Relaxed crystal structures

AgCr2S4 (R3m), relaxed in r2SCAN:
{"group": "R3m", "cell": {"a": 3.446, "c": 37.044}, "sites": [["Cr", "3a", 0, 0, 0], ["Cr", "3a", 0, 0, 0.8558], ["Ag", "3a", 0, 0, 0.0875], ["S", "3a", 0, 0, 0.2999], ["S", "3a", 0, 0, 0.7054], ["S", "3a", 0, 0, 0.1526], ["S", "3a", 0, 0, 0.5565]]}

Li2HgS2 (P-4m2), relaxed in r2SCAN:
{"group": "P-4m2", "cell": {"a": 4.102, "c": 11.718}, "sites": [["Hg", "2g", 0, 0.5, 0.1296], ["Li", "2g", 0, 0.5, 0.3883], ["Li", "2g", 0, 0.5, 0.6299], ["S", "1a", 0, 0, 0], ["S", "2f", 0.5, 0.5, 0.2662], ["S", "1d", 0, 0, 0.5]]}

Li8Hg3S7 (C2/m), relaxed in r2SCAN:
{"group": "C2/m", "cell": {"a": 7.019, "b": 4.129, "c": 23.782, "beta": 95.51}, "sites": [["Li", "4i", 0.3448, 0, 0.0342], ["Li", "4i", 0.0336, 0, 0.1036], ["Li", "4i", 0.7238, 0, 0.1699], ["Li", "4i", 0.3788, 0, 0.2446], ["Hg", "4i", 0.9604, 0, 0.35], ["Hg", "2c", 0, 0, 0.5], ["S", "2a", 0, 0, 0], ["S", "4i", 0.3783, 0, 0.138], ["S", "4i", 0.7266, 0, 0.2722], ["S", "4i", 0.201, 0, 0.426]]}

Na4Ag6Hg2S7 (Fmm2), relaxed in r2SCAN:
{"group": "Fmm2", "cell": {"a": 48.355, "b": 5.86, "c": 5.856}, "sites": [["Ag", "16e", 0.1018, 0.2571, 0.25], ["Ag", "8b", 0.25, 0.25, 0.4323], ["Na", "8d", 0.1556, 0, 0.1696], ["Na", "8d", 0.1997, 0, 0.6816], ["Hg", "8d", 0.0343, 0, 0.0144], ["S", "4a", 0, 0, 0.7269], ["S", "8d", 0.0642, 0, 0.3346], ["S", "8d", 0.1419, 0, 0.6806], ["S", "8d", 0.2139, 0, 0.1822]]}

Na8Ag2Hg2S7 (Fmm2), relaxed in r2SCAN:
{"group": "Fmm2", "cell": {"a": 49.783, "b": 5.929, "c": 5.965}, "sites": [["Na", "16e", 0.1053, 0.249, 0.25], ["Ag", "8b", 0.25, 0.25, 0.2607], ["Na", "8d", 0.1612, 0, 0.0066], ["Na", "8d", 0.2007, 0, 0.5097], ["Hg", "8d", 0.0342, 0, 0.2464], ["S", "4a", 0, 0, 0.9759], ["S", "8d", 0.0703, 0, 0.4943], ["S", "8d", 0.1435, 0, 0.511], ["S", "8d", 0.2159, 0, 0.0102]]}

Li10Hg2S7 (Fmm2), relaxed in LDA:
{"group": "Fmm2", "cell": {"a": 40.262, "b": 5.626, "c": 5.566}, "sites": [["Li", "16e", 0.1121, 0.2417, 0.2378], ["Li", "16e", 0.181, 0.2505, 0.25], ["Li", "8b", 0.25, 0.25, 0.2502], ["Hg", "8d", 0.0403, 0, 0.2807], ["S", "4a", 0, 0, 0.5813], ["S", "8d", 0.0799, 0, -0.0225], ["S", "8d", 0.1466, 0, 0.4991], ["S", "8d", 0.2155, 0, 0.0002]]}
